Relaxed surfaces of NbAlCo2 (P63/mmc)

Miller indices refer to the conventional cell with roughly a = 4.0 Å, c = 7.8 Å. A slab's termination, or an adsorbate's site, needn't be the most stable one. Unless it was free, the lattice is the bulk crystal's, which may come from another functional.

A (0001) slab (8 Al, 16 Co and 8 Nb atoms), relaxed in r2SCAN with the first 12 atoms held:
32
Lattice="4.0911 0 0 0 7.0043 0 0 0 28.8555" pbc="T T F"
Al 0 0 11.942
Al 2.046 3.502 11.942
Co 2.046 1.174 12.684
Co 0 4.676 12.684
Nb 0 2.33 13.847
Nb 2.046 5.832 13.847
Co 2.046 1.174 15.009
Co 0 4.676 15.009
Al 0 0 15.751
Al 2.046 3.502 15.751
Co 0 2.328 16.494
Co 2.046 5.83 16.494
Co 2.046 1.133 7.542
Co 0 4.635 7.542
Al 2.046 3.499 8.202
Al 0 7.001 8.202
Co 0 2.342 8.841
Co 2.046 5.844 8.841
Nb 2.046 1.176 10.036
Nb 0 4.678 10.036
Co 0 2.325 11.177
Co 2.046 5.828 11.177
Nb 2.046 1.174 17.639
Nb 0 4.676 17.639
Co 0 2.324 18.879
Co 2.046 5.826 18.879
Al 2.046 3.489 19.627
Al 0 6.991 19.627
Co 2.046 1.154 20.346
Co 0 4.656 20.346
Nb 0 2.32 21.24
Nb 2.046 5.822 21.24

A (10-13) slab (24 Al, 48 Co and 24 Nb atoms), relaxed in r2SCAN:
96
Lattice="8.1115 0 0 -1.9214 13.0524 0 0 0 27.1525" pbc="T T F"
Al -0.001 2.842 7.921
Co 3.997 0.126 8.228
Co 8.016 0.097 8.226
Al 1.992 7.161 8.179
Al 6.147 7.167 8.194
Nb 2.235 4.38 8.367
Nb 5.893 4.393 8.377
Co 4.074 8.441 8.378
Co 0.018 8.497 8.368
Co 0.007 5.714 8.462
Co 4.059 5.976 8.639
Co 2.047 1.623 8.676
Co 6.082 1.611 8.669
Nb 2.09 10.07 8.846
Nb 6.072 10.093 8.833
Al 0.041 12.286 9.304
Al 4.087 12.292 9.332
Co 0.036 10.061 10.237
Nb 4.046 1.396 10.329
Co 4.087 10.079 10.279
Nb -0.024 1.35 10.356
Al -0.005 4.404 10.443
Co 2.021 5.812 10.38
Co 6.107 5.814 10.389
Co 2.013 3.051 10.523
Co 6.059 3.061 10.537
Al 4.05 4.447 10.554
Nb 0.02 7.474 10.569
Nb 4.071 7.55 10.64
Co 2.049 11.848 10.731
Co 6.112 11.834 10.719
Al 2.04 9.546 11.596
Al 6.117 9.535 11.583
Co 2.044 7.182 12.277
Co 6.101 7.181 12.277
Nb 0.039 11.627 12.368
Nb 4.102 11.631 12.384
Al 2.001 1.589 12.543
Al 6.053 1.59 12.542
Co -0.005 2.96 12.454
Co 4.047 2.971 12.484
Co 4.001 0.186 12.628
Co 8.058 0.181 12.633
Nb 2 4.613 12.707
Nb 6.086 4.609 12.708
Co 0.014 9.011 12.788
Co 4.069 9.026 12.81
Al 0.001 6.675 13.574
Al 4.054 6.667 13.578
Co -0.014 4.316 14.342
Co 4.041 4.331 14.364
Nb 2.056 8.729 14.445
Nb 6.081 8.733 14.444
Co 1.976 0.103 14.524
Co 6.03 0.109 14.519
Al 2.054 11.753 14.609
Al 6.114 11.752 14.61
Co 0.008 10.371 14.668
Co 4.06 10.382 14.698
Nb -0.046 1.711 14.768
Nb 4.017 1.715 14.784
Co 2.011 6.16 14.875
Co 6.066 6.161 14.874
Al 2.016 3.796 15.556
Al 6.05 3.807 15.568
Co 2.006 1.495 16.421
Co 6.055 1.508 16.433
Nb -0.016 5.792 16.512
Nb 4.036 5.868 16.583
Al 0.005 8.895 16.598
Co 2.043 10.291 16.629
Co 6.108 10.28 16.615
Al 4.061 8.938 16.709
Co 2.034 7.53 16.772
Co 6.06 7.528 16.763
Nb 0.008 11.946 16.823
Nb 4.08 11.992 16.796
Co -0.032 3.263 16.873
Co 4.019 3.281 16.915
Al -0.032 1.05 17.82
Al 4.014 1.056 17.848
Nb 6.095 3.249 18.319
Nb 1.965 3.272 18.306
Co -0.004 7.366 18.513
Co 2.008 11.719 18.476
Co 6.084 11.731 18.483
Co 4.049 7.628 18.69
Co 4.037 4.845 18.783
Co -0.019 4.901 18.773
Nb 6.273 8.95 18.774
Nb 1.82 8.961 18.786
Co 1.98 0.164 18.924
Co 6.072 0.193 18.925
Al 2.063 6.181 18.973
Al 6.02 6.175 18.957
Al 4.056 10.5 19.231

A (10-12) slab (12 Al, 24 Co and 12 Nb atoms, net moment 1.1 μB), relaxed in r2SCAN with the first 19 atoms held:
48
Lattice="4.0911 0 0 0 10.3493 0 0 0 29.4635" pbc="T T F"
Co 0 5.647 11.697
Nb 2.046 7.285 11.761
Co 0 1.254 12.546
Co 2.046 9.729 12.701
Nb 0 3.697 13.487
Co 2.046 5.335 13.551
Al 2.046 1.502 13.913
Al 0 6.676 13.913
Co 2.046 8.017 14.275
Nb 0 9.655 14.339
Co 2.046 3.624 15.125
Co 0 1.75 15.28
Nb 2.046 6.068 16.065
Co 0 7.705 16.129
Al 0 3.872 16.491
Al 2.046 9.046 16.491
Co 0 0.038 16.853
Nb 2.046 1.676 16.917
Co 0 5.994 17.703
Co 0 6.811 7.479
Co 2.046 5.077 7.615
Co 2.046 0.777 8.466
Al 0 2.143 8.552
Nb 0 9.455 8.608
Al 2.046 7.217 8.714
Co 2.046 3.292 9.112
Nb 0 4.966 9.224
Co 2.046 9.232 10.007
Co 0 7.429 10.15
Nb 2.046 1.306 10.838
Co 0 2.943 10.956
Al 2.046 4.296 11.313
Al 0 9.479 11.413
Co 2.046 4.108 17.881
Nb 0 8.456 18.598
Co 2.046 10.059 18.72
Al 2.046 6.294 18.977
Al 0 1.056 19.08
Co 2.046 2.402 19.448
Nb 0 4.081 19.591
Co 2.046 8.362 20.35
Co 0 6.544 20.416
Nb 2.046 0.537 21.136
Co 0 2.042 21.25
Al 0 8.817 21.533
Nb 2.046 6.169 21.709
Al 2.046 3.267 21.834
Co 0 4.603 21.955

A (10-10) slab (8 Al, 16 Co and 8 Nb atoms, net moment 2.4 μB), relaxed in r2SCAN with the first 11 atoms held:
32
Lattice="4.0911 0 0 0 7.619 0 0 0 27.616" pbc="T T F"
Nb 0 1.905 12.065
Co 0 4.552 12.066
Co 0 6.877 12.066
Co 2.046 0.742 13.22
Co 2.046 3.067 13.22
Nb 2.046 5.714 13.222
Al 0 0 14.394
Al 0 3.809 14.394
Nb 2.046 1.905 15.567
Co 2.046 4.552 15.568
Co 2.046 6.877 15.568
Al 0 0.07 7.471
Al 0 3.74 7.471
Nb 2.046 1.905 8.574
Co 2.046 4.536 8.553
Co 2.046 6.893 8.553
Co 0 0.746 9.744
Co 0 3.064 9.744
Nb 0 5.714 9.687
Al 2.046 3.847 10.885
Al 2.046 7.581 10.885
Co 0 0.74 16.714
Co 0 3.069 16.714
Nb 0 5.714 16.833
Al 2.046 0.091 17.861
Al 2.046 3.719 17.861
Nb 0 1.905 19.068
Co 0 4.465 19.075
Co 0 6.963 19.075
Nb 2.046 5.714 19.775
Co 2.046 0.712 20.185
Co 2.046 3.098 20.185

A (11-20) slab (12 Al, 24 Co and 12 Nb atoms), relaxed in r2SCAN:
48
Lattice="7.0043 0 0 0 7.619 0 0 0 25.0077" pbc="T T F"
Al 0 0 7.361
Al 0 3.809 7.361
Co 4.651 0.73 7.459
Nb 2.307 1.905 7.531
Co 4.651 3.08 7.459
Co 2.354 4.539 7.459
Nb 4.697 5.714 7.531
Co 2.354 6.889 7.459
Nb 5.814 1.905 9.379
Nb 1.19 5.714 9.379
Al 3.502 0 9.458
Co 1.16 0.735 9.454
Co 1.16 3.075 9.454
Al 3.502 3.809 9.458
Co 5.844 4.544 9.454
Co 5.844 6.884 9.454
Al 0 0 11.497
Co 4.68 0.745 11.479
Nb 2.336 1.905 11.482
Co 4.68 3.064 11.479
Al 0 3.809 11.497
Co 2.324 4.554 11.479
Nb 4.669 5.714 11.482
Co 2.324 6.874 11.479
Al 3.502 0 13.511
Co 1.178 0.745 13.528
Nb 5.838 1.905 13.526
Co 1.178 3.064 13.528
Al 3.502 3.809 13.511
Co 5.826 4.554 13.528
Nb 1.166 5.714 13.526
Co 5.826 6.874 13.528
Al 0 0 15.55
Al 0 3.809 15.55
Co 4.662 0.735 15.554
Nb 2.311 1.905 15.629
Co 4.662 3.074 15.554
Co 2.342 4.545 15.554
Nb 4.693 5.714 15.629
Co 2.342 6.884 15.554
Co 1.148 0.73 17.548
Nb 5.81 1.905 17.478
Co 1.148 3.08 17.548
Co 5.856 4.539 17.548
Nb 1.195 5.714 17.478
Co 5.856 6.889 17.548
Al 3.502 0 17.647
Al 3.502 3.809 17.647

A (10-16) slab (20 Al, 40 Co and 20 Nb atoms), relaxed in r2SCAN:
80
Lattice="4.0911 0 0 0 22.3514 0 0 0 26.1194" pbc="T T F"
Co 0 3.1 7.517
Al 2.046 1.778 7.741
Co 0 10.751 7.681
Al 0 13.172 7.73
Nb 0 18.328 7.791
Co 0 15.66 7.887
Co 0 0.545 8.095
Nb 0 7.972 8.097
Co 2.046 6.661 8.714
Co 2.046 14.106 8.701
Al 2.046 16.554 8.749
Al 0 5.267 8.751
Nb 2.046 21.398 8.801
Nb 2.046 11.47 9.033
Co 2.046 18.932 9.031
Co 2.046 3.9 9.114
Co 0 9.892 9.766
Nb 0 2.422 9.877
Al 2.046 8.618 10.02
Co 0 17.388 9.953
Nb 0 14.793 10.244
Al 0 19.785 10.176
Co 0 22.166 10.237
Co 0 7.214 10.381
Co 2.046 13.257 10.875
Nb 2.046 5.745 11.066
Al 0 11.893 11.189
Co 2.046 20.62 11.217
Al 2.046 0.707 11.287
Co 2.046 3.152 11.327
Co 2.046 10.536 11.503
Nb 2.046 17.995 11.508
Co 0 16.529 12.181
Nb 0 9.033 12.266
Co 0 1.544 12.401
Al 2.046 15.158 12.432
Al 0 3.981 12.455
Co 0 6.427 12.581
Co 0 13.805 12.704
Nb 0 21.299 12.74
Nb 2.046 12.32 13.38
Co 2.046 19.814 13.416
Co 2.046 4.84 13.539
Al 2.046 7.286 13.664
Co 2.046 9.724 13.719
Al 0 18.461 13.688
Nb 2.046 2.235 13.854
Co 2.046 17.09 13.939
Co 0 0.732 14.617
Nb 0 15.624 14.612
Co 0 8.116 14.792
Al 0 10.561 14.832
Co 0 12.999 14.903
Al 2.046 21.726 14.931
Nb 0 5.522 15.054
Co 0 20.362 15.245
Co 2.046 4.053 15.738
Co 2.046 11.453 15.882
Al 2.046 13.834 15.943
Nb 2.046 18.826 15.876
Al 0 2.65 16.1
Nb 2.046 8.846 16.242
Co 2.046 16.231 16.167
Co 2.046 1.375 16.354
Co 0 7.367 17.006
Co 0 14.687 17.089
Nb 0 22.149 17.087
Nb 0 12.221 17.319
Co 0 4.607 17.406
Al 2.046 6.001 17.369
Al 0 17.065 17.371
Co 0 19.514 17.418
Nb 2.046 3.296 18.023
Co 2.046 10.723 18.025
Co 2.046 17.959 18.233
Nb 2.046 15.291 18.329
Co 2.046 0.516 18.438
Al 0 9.489 18.379
Al 2.046 20.447 18.389
Co 2.046 8.167 18.603

A (10-11) slab (16 Al, 32 Co and 16 Nb atoms), relaxed in r2SCAN:
64
Lattice="8.1115 0 0 2.0634 8.3981 0 0 0 27.5996" pbc="T T F"
Al 8.071 3.065 7.422
Nb 1.957 1.035 8.18
Nb 6.04 1.043 8.172
Co 2.015 7.859 8.305
Co 6.067 7.885 8.36
Co 1.976 3.568 8.76
Co 6.051 3.576 8.769
Al 4.036 6.612 8.855
Al 8.083 6.639 8.865
Co 4.008 1.832 9.269
Co 8.055 1.735 9.377
Co 2.001 5.71 9.742
Co 6.052 5.721 9.761
Nb 4.024 4.206 10.339
Nb 8.073 4.198 10.298
Al 1.982 2.077 10.715
Al 6.02 2.073 10.716
Nb 2.011 8.134 10.81
Nb 6.065 8.181 10.77
Co 4.036 6.609 11.411
Co 8.087 6.596 11.4
Co 3.999 2.147 12.017
Co 8.052 2.148 12.007
Al 1.984 5.41 12.158
Al 6.046 5.421 12.169
Co 1.977 0.3 12.42
Co 6.027 0.293 12.415
Co 4 4.264 12.964
Co 8.057 4.256 12.957
Nb 1.977 2.704 13.575
Nb 6.023 2.705 13.578
Al 3.985 0.473 13.8
Al 8.039 0.495 13.799
Nb 3.999 6.662 14.025
Nb 8.065 6.661 14.021
Co 1.976 5.101 14.635
Co 6.031 5.109 14.642
Co 1.935 0.668 15.18
Co 5.997 0.674 15.184
Al 8.041 3.945 15.43
Al 3.992 3.956 15.441
Co 1.976 7.219 15.582
Co 6.036 7.218 15.592
Co 1.94 2.757 16.188
Co 6.001 2.77 16.199
Nb 3.965 1.232 16.789
Nb 8.022 1.184 16.83
Al 3.994 7.289 16.884
Al 8.067 7.292 16.883
Nb 1.952 5.16 17.26
Nb 6.015 5.167 17.301
Co 8.035 3.644 17.839
Co 3.975 3.656 17.857
Co 6.032 7.631 18.222
Co 1.968 7.534 18.33
Al 6.004 2.727 18.735
Al 1.94 2.754 18.745
Co 4 5.797 18.839
Co 8.036 5.79 18.831
Co 8.02 1.481 19.239
Co 3.961 1.507 19.292
Nb 4.018 8.331 19.419
Nb 8.048 8.323 19.427
Al 6.016 6.301 20.177

A (21-30) slab (16 Al, 32 Co and 16 Nb atoms, net moment 2.6 μB), relaxed in r2SCAN:
64
Lattice="7.619 0 0 0 10.7707 0 0 0 25.4219" pbc="T T F"
Al 3.964 0.052 7.514
Co 6.892 2.33 7.881
Co 4.475 2.354 7.89
Nb 1.944 2.222 8.166
Co 0.713 4.635 8.311
Co 3.113 4.659 8.337
Nb 5.714 4.626 8.495
Al 0.051 6.987 8.69
Al 3.793 7.001 8.686
Co 6.857 9.308 9.137
Co 4.502 9.278 9.185
Nb 1.91 9.421 9.38
Co 0.603 0.778 9.584
Nb 5.705 0.868 9.594
Co 3.116 0.81 9.689
Al 3.82 3.144 10.104
Al 7.615 3.131 10.083
Nb 1.911 5.415 10.436
Co 4.52 5.46 10.516
Co 6.92 5.455 10.499
Co 0.743 7.735 10.947
Co 3.08 7.736 10.944
Nb 5.728 7.719 10.87
Al 3.899 10.036 11.409
Al 7.525 10.046 11.386
Nb 1.885 1.563 11.748
Co 4.542 1.595 11.846
Co 6.855 1.599 11.833
Co 0.75 3.909 12.27
Co 3.055 3.907 12.291
Nb 5.711 3.908 12.274
Al 3.804 6.219 12.712
Al 7.613 6.213 12.71
Nb 1.901 8.524 13.148
Co 6.864 8.525 13.131
Co 4.559 8.523 13.152
Co 0.732 0.066 13.575
Co 3.045 0.061 13.589
Nb 5.694 0.098 13.674
Al 0.089 2.395 14.013
Al 3.715 2.386 14.035
Co 4.553 4.696 14.475
Co 6.889 4.695 14.477
Nb 1.918 4.713 14.552
Co 0.711 6.971 14.906
Co 3.11 6.977 14.923
Nb 5.721 7.017 14.986
Al 0.01 9.288 15.318
Al 3.805 9.301 15.339
Co 6.926 0.851 15.733
Nb 1.895 0.793 15.828
Co 4.413 0.883 15.838
Nb 5.72 3.01 16.042
Co 0.693 3.154 16.237
Co 3.048 3.124 16.285
Al 3.86 5.445 16.732
Al 7.602 5.431 16.736
Nb 1.904 7.806 16.927
Co 4.522 7.796 17.111
Co 6.923 7.773 17.085
Nb 5.754 10.21 17.256
Co 0.665 10.078 17.532
Co 3.082 10.102 17.541
Al 0.154 1.609 17.908

A (11-23) slab (28 Al, 56 Co and 28 Nb atoms), relaxed in r2SCAN:
112
Lattice="7.0043 0 0 0 19.566 0 0 0 26.0662" pbc="T T F"
Co 4.513 19.454 7.545
Co 4.924 6.412 7.68
Al 6.89 0.324 7.845
Nb 1.131 2.92 7.849
Al 3.418 10.232 8.005
Co 2.27 0.743 8.259
Co 5.895 4.049 8.307
Co 2.494 13.807 8.286
Co 5.776 10.719 8.441
Al 3.52 4.548 8.544
Nb 2.467 7.22 8.517
Al 0.085 14.424 8.604
Nb 5.822 17.114 8.561
Co 4.586 8.319 9.017
Co 4.691 14.831 9.004
Co 1.085 18.069 9.038
Nb 4.655 1.866 9.076
Co 1.189 5.097 9.061
Nb 1.193 11.642 9.208
Al 6.96 8.808 9.353
Al 3.44 18.55 9.45
Co 2.354 2.79 9.812
Co 5.901 12.578 9.781
Nb 2.347 15.883 9.827
Nb 5.864 6.108 9.865
Co 2.267 9.413 9.906
Co 5.79 19.227 9.96
Al 6.988 3.338 10.326
Al 3.554 13.077 10.296
Nb 1.177 0.613 10.575
Co 1.189 7.08 10.579
Nb 4.714 10.391 10.639
Co 4.65 16.841 10.607
Co 4.651 3.92 10.738
Co 1.2 13.714 10.715
Al 3.528 7.62 11.085
Al 0.001 17.391 11.082
Co 5.817 1.481 11.39
Nb 2.333 4.892 11.374
Co 2.317 11.273 11.387
Nb 5.806 14.685 11.356
Co 5.843 8.189 11.506
Co 2.324 17.961 11.518
Al 3.5 2.077 11.869
Al 6.993 11.898 11.865
Co 4.682 5.744 12.179
Nb 1.161 9.103 12.238
Co 1.169 15.529 12.153
Co 1.188 2.657 12.31
Co 4.685 12.449 12.329
Nb 4.648 18.879 12.263
Al 0.011 6.326 12.62
Al 3.492 16.097 12.634
Co 2.308 0.224 12.95
Nb 5.839 3.569 13.03
Co 5.831 10.009 12.968
Nb 2.337 13.349 13.036
Co 2.329 6.91 13.098
Co 5.81 16.694 13.116
Al 6.994 0.821 13.433
Al 3.513 10.592 13.446
Co 1.183 4.469 13.737
Nb 4.663 7.815 13.828
Co 4.69 14.261 13.756
Nb 1.146 17.606 13.804
Co 4.671 1.389 13.914
Co 1.18 11.175 13.887
Al 3.491 5.021 14.201
Al 7.002 14.842 14.197
Co 5.826 18.523 14.548
Co 2.341 8.729 14.56
Nb 2.304 2.234 14.71
Co 5.819 5.645 14.679
Nb 5.835 12.026 14.693
Co 2.315 15.437 14.676
Al 0.026 9.298 14.981
Al 3.503 19.093 14.984
Co 1.149 12.999 15.328
Co 4.702 3.205 15.351
Nb 1.212 6.527 15.427
Co 1.148 0.077 15.459
Co 4.691 9.838 15.487
Nb 4.679 16.306 15.491
Al 3.486 13.58 15.74
Al 0.052 3.841 15.77
Co 2.287 17.257 16.106
Nb 5.849 1.036 16.239
Co 5.769 7.505 16.16
Nb 2.362 10.81 16.201
Co 2.399 4.34 16.285
Co 5.856 14.128 16.254
Al 6.942 17.934 16.616
Al 3.457 8.11 16.713
Nb 4.695 5.276 16.858
Co 1.083 8.599 17.049
Co 4.691 11.821 17.005
Nb 1.153 15.052 16.99
Co 4.587 18.415 17.028
Co 1.188 2.088 17.062
Al 3.587 2.494 17.462
Nb 5.969 9.698 17.549
Al 0.018 12.37 17.522
Nb 2.319 19.37 17.505
Co 2.274 6.199 17.625
Co 5.996 3.111 17.78
Co 2.393 12.869 17.759
Co 5.772 16.175 17.807
Al 6.92 6.686 18.061
Nb 4.633 13.998 18.217
Al 3.388 16.595 18.222
Co 1.422 10.507 18.386
Co 1.01 17.03 18.521

A (11-22) slab (24 Al, 48 Co and 24 Nb atoms), relaxed in r2SCAN:
96
Lattice="8.6479 0 0 0 14.0085 0 0 0 25.593" pbc="T T F"
Al 8.532 6.957 7.536
Al 8.532 13.961 7.536
Co 4.904 1.449 7.866
Co 0.611 2.224 7.921
Co 4.904 8.454 7.866
Co 0.611 9.229 7.921
Nb 1.518 4.679 8.574
Nb 5.826 5.923 8.609
Nb 1.518 11.683 8.574
Nb 5.826 12.927 8.609
Co 6.941 1.08 8.915
Co 2.65 2.428 8.887
Co 6.941 8.084 8.915
Co 2.65 9.432 8.887
Al 3.266 0.052 9.145
Al 7.559 3.421 9.145
Al 3.266 7.056 9.145
Al 7.559 10.425 9.145
Co 3.849 4.67 9.483
Co 8.156 5.762 9.533
Co 3.849 11.675 9.483
Co 8.156 12.766 9.533
Nb 0.708 1.139 10.096
Nb 5 2.381 10.133
Nb 0.708 8.143 10.096
Nb 5 9.385 10.133
Co 6.094 4.667 10.653
Co 1.766 5.82 10.66
Co 6.094 11.672 10.653
Co 1.766 12.824 10.66
Al 2.378 3.458 11.048
Al 2.378 10.462 11.048
Al 6.709 0.021 11.066
Al 6.709 7.025 11.066
Co 3.038 1.146 11.382
Co 7.358 2.323 11.373
Co 3.038 8.15 11.382
Co 7.358 9.327 11.373
Nb 8.421 4.678 11.835
Nb 4.1 5.8 11.803
Nb 8.421 11.682 11.835
Nb 4.1 12.804 11.803
Co 5.067 1.171 12.475
Co 0.748 2.305 12.455
Co 5.067 8.175 12.475
Co 0.748 9.309 12.455
Al 5.746 3.493 12.794
Al 1.42 6.995 12.799
Al 5.746 10.497 12.794
Al 1.42 13.999 12.799
Co 2.098 4.673 13.118
Co 6.417 5.807 13.138
Co 2.098 11.677 13.118
Co 6.417 12.811 13.138
Nb 7.392 1.176 13.759
Nb 3.065 2.298 13.79
Nb 7.392 8.181 13.759
Nb 3.065 9.302 13.79
Co 4.128 4.648 14.211
Co 8.455 5.825 14.221
Co 4.128 11.652 14.211
Co 8.455 12.829 14.221
Al 0.456 3.523 14.527
Al 4.788 6.96 14.545
Al 0.456 10.527 14.527
Al 4.788 13.964 14.545
Co 1.071 1.165 14.94
Co 5.399 2.318 14.933
Co 1.071 8.169 14.94
Co 5.399 9.322 14.933
Nb 6.457 4.64 15.497
Nb 2.166 5.883 15.46
Nb 6.457 11.644 15.497
Nb 2.166 12.887 15.46
Co 3.317 1.168 16.11
Co 7.658 2.26 16.061
Co 3.317 8.172 16.11
Co 7.658 9.264 16.061
Al 3.9 3.554 16.449
Al 8.255 6.923 16.448
Al 3.9 10.558 16.449
Al 8.255 13.927 16.448
Co 0.225 4.583 16.678
Co 4.516 5.93 16.706
Co 0.225 11.587 16.678
Co 4.516 12.934 16.706
Nb 5.649 1.177 17.017
Nb 1.34 2.421 16.984
Nb 5.649 8.181 17.017
Nb 1.34 9.425 16.984
Co 2.262 4.952 17.727
Co 6.555 5.726 17.671
Co 2.262 11.956 17.727
Co 6.555 12.73 17.671
Al 7.282 3.455 18.057
Al 7.282 10.459 18.057
